Relaxed surfaces of InGa3Se5 (P3m1)

Miller indices refer to the conventional cell with roughly a = 3.8 Å, c = 17.6 Å. A slab's termination, or an adsorbate's site, needn't be the most stable one. Unless it was free, the lattice is the bulk crystal's, which may come from another functional.

A (0001) slab (3 Ga, 1 In and 5 Se atoms), relaxed in r2SCAN+rVV10 with the first 3 atoms held:
9
Lattice="3.8518 0 0 -1.9259 3.3358 0 0 0 28.6691" pbc="T T F"
In 1.926 1.112 12.296
Se 0 0 13.7
Se 0 2.224 16.839
Se 0 0 7.154
Ga 0 2.224 8.247
Se 0 2.224 10.564
Ga 1.926 1.112 17.949
Ga 1.926 1.112 20.384
Se 0 2.224 21.497

A (11-20) slab (18 Ga, 6 In and 30 Se atoms), relaxed in r2SCAN+rVV10 with the first 18 atoms held:
54
Lattice="6.6715 0 0 0 17.5434 0 0 0 23.9695" pbc="T T F"
Se 0 0.084 11.022
Ga 2.224 1.165 11.022
Se 2.224 3.493 11.022
In 4.448 5.21 11.022
Se 0 6.614 11.022
Se 2.224 9.753 11.022
Ga 4.448 10.854 11.022
Ga 4.448 13.29 11.022
Se 2.224 14.413 11.022
Se 3.336 0.084 12.948
Ga 5.56 1.165 12.948
Se 5.56 3.493 12.948
In 1.112 5.21 12.948
Se 3.336 6.614 12.948
Se 5.56 9.753 12.948
Ga 1.112 10.854 12.948
Ga 1.112 13.29 12.948
Se 5.56 14.413 12.948
Se 2.746 3.228 6.077
Se 6.55 6.034 6.532
Se 0.087 0.396 7.072
Se 2.096 9.685 7.203
Se 2.147 14.479 7.218
In 4.526 4.672 7.259
Ga 2.097 1.534 7.46
Ga 4.015 10.82 7.779
Ga 4.022 13.264 7.773
In 0.947 5.559 8.813
Se 3.369 6.439 8.865
Ga 5.669 1.105 9.037
Se 3.372 0.216 9.051
Ga 1.08 10.853 9.067
Ga 1.092 13.305 9.062
Se 5.579 14.509 9.137
Se 5.752 3.457 9.233
Se 5.582 9.621 9.154
Se 2.417 3.457 14.736
Se 2.246 9.621 14.816
Se 2.243 14.509 14.833
Se 0.037 0.216 14.919
Ga 2.333 1.105 14.933
Ga 4.416 10.853 14.903
Ga 4.428 13.305 14.908
Se 0.034 6.439 15.105
In 4.283 5.559 15.156
Ga 0.679 10.82 16.191
Ga 0.686 13.264 16.196
Ga 5.432 1.534 16.51
In 1.19 4.672 16.71
Se 5.431 9.685 16.767
Se 5.482 14.479 16.751
Se 3.423 0.396 16.898
Se 3.214 6.034 17.438
Se 6.082 3.228 17.893

A (0001) slab (3 Ga, 1 In and 5 Se atoms), relaxed in r2SCAN+rVV10 with the first 3 atoms held:
9
Lattice="3.8518 0 0 -1.9259 3.3358 0 0 0 28.7439" pbc="T T F"
Se 0 2.224 11.83
Se 0 0 15.044
Ga 0 2.224 16.125
Se 0 2.224 7.171
Ga 1.926 1.112 8.283
Ga 1.926 1.112 10.718
Se 0 2.224 18.442
In 1.926 1.112 20.178
Se 0 0 21.568

A (01-13) slab (12 Ga, 4 In and 20 Se atoms), relaxed in r2SCAN+rVV10 with the first 15 atoms held:
36
Lattice="3.8518 0 0 -1.9259 20.1969 0 0 0 25.1436" pbc="T T F"
In 0 5.627 10.387
Ga 1.926 12.183 10.488
Se 1.926 7.398 10.657
Se 1.926 16.376 10.656
Se 0 0.073 10.995
Ga 1.926 1.563 11.425
Ga 0 15.951 12.179
Se 1.926 12.328 12.965
Se 0 5.238 13.17
In 1.926 7.28 13.285
Ga 0 13.835 13.386
Se 0 9.051 13.555
Se 0 18.029 13.554
Se 1.926 1.726 13.893
Ga 0 3.216 14.323
Se 1.926 11.146 6.42
Se 0 1.779 7.065
Ga 0 11.876 7.554
In 1.926 3.531 7.726
Se 0 5.424 7.698
Se 0 14.391 7.816
Se 0 18.614 8.158
Ga 1.926 19.963 8.387
Ga 1.926 14.283 9.319
Se 0 10.812 9.885
Se 1.926 3.631 10.418
Ga 1.926 17.593 14.992
Ga 1.927 15.256 15.665
Se 0.001 13.78 15.956
In -0.005 9.491 16.109
Se 1.924 7.28 16.545
Ga 1.923 5.047 16.562
Se -0.002 3.54 16.78
Ga 1.929 0.576 16.924
Se 1.93 19.062 16.854
Se 1.921 10.73 17.166

A (11-23) slab (18 Ga, 6 In and 30 Se atoms), relaxed in r2SCAN+rVV10 with the first 21 atoms held:
54
Lattice="6.6715 0 0 3.3358 18.4703 0 0 0 26.1393" pbc="T T F"
Se 3.336 5.679 11.042
Ga 5.56 18.372 11.167
Ga 4.448 12.623 11.301
Se 8.895 13.69 11.652
Se 2.224 2.113 11.895
Se 5.56 8.661 12.024
In 4.448 3.743 12.432
Ga 7.783 9.707 12.368
Se 6.672 16.743 12.658
Se 6.672 5.077 12.871
Ga 8.895 17.77 12.996
Ga 7.783 12.02 13.13
Se 5.56 13.087 13.482
Se 5.56 1.51 13.724
Se 2.224 8.059 13.853
Ga 4.448 9.104 14.197
In 1.112 3.141 14.261
Se 3.336 16.14 14.487
Se 3.336 4.475 14.7
Ga 5.56 17.167 14.825
Ga 4.448 11.418 14.959
Se 0.145 0.488 7.221
Se 2.629 3.605 7.382
Ga 2.125 1.465 8.001
Se 5.408 9.759 8.36
Se 6.554 6.054 8.592
In 4.493 4.609 8.877
Se 6.735 18.127 8.989
Ga 7.333 10.641 9.247
Ga 5.696 0.486 9.298
Se 5.464 14.303 9.854
Ga 7.331 12.96 9.977
Se 5.725 2.68 10.192
Se 2.24 9.106 10.205
In 0.993 4.709 10.477
Ga 4.42 10.304 10.505
Se 3.364 17.324 10.833
Se 8.894 12.49 15.248
Se 2.374 0.958 15.386
Se 5.592 7.387 15.631
Ga 7.771 8.52 16.064
Se 6.68 15.836 16.443
Ga 8.731 16.953 16.414
In 4.266 2.818 16.498
Se 6.693 3.641 16.734
Ga 7.759 10.861 16.8
Se 5.592 12.065 17.09
Ga 4.03 8.154 17.298
Se 2.137 6.86 17.498
In 1.154 1.429 17.661
Ga 4.029 10.486 18.025
Se 9.426 18.096 18.269
Se 3.216 2.406 18.791
Se 2.15 11.504 18.879
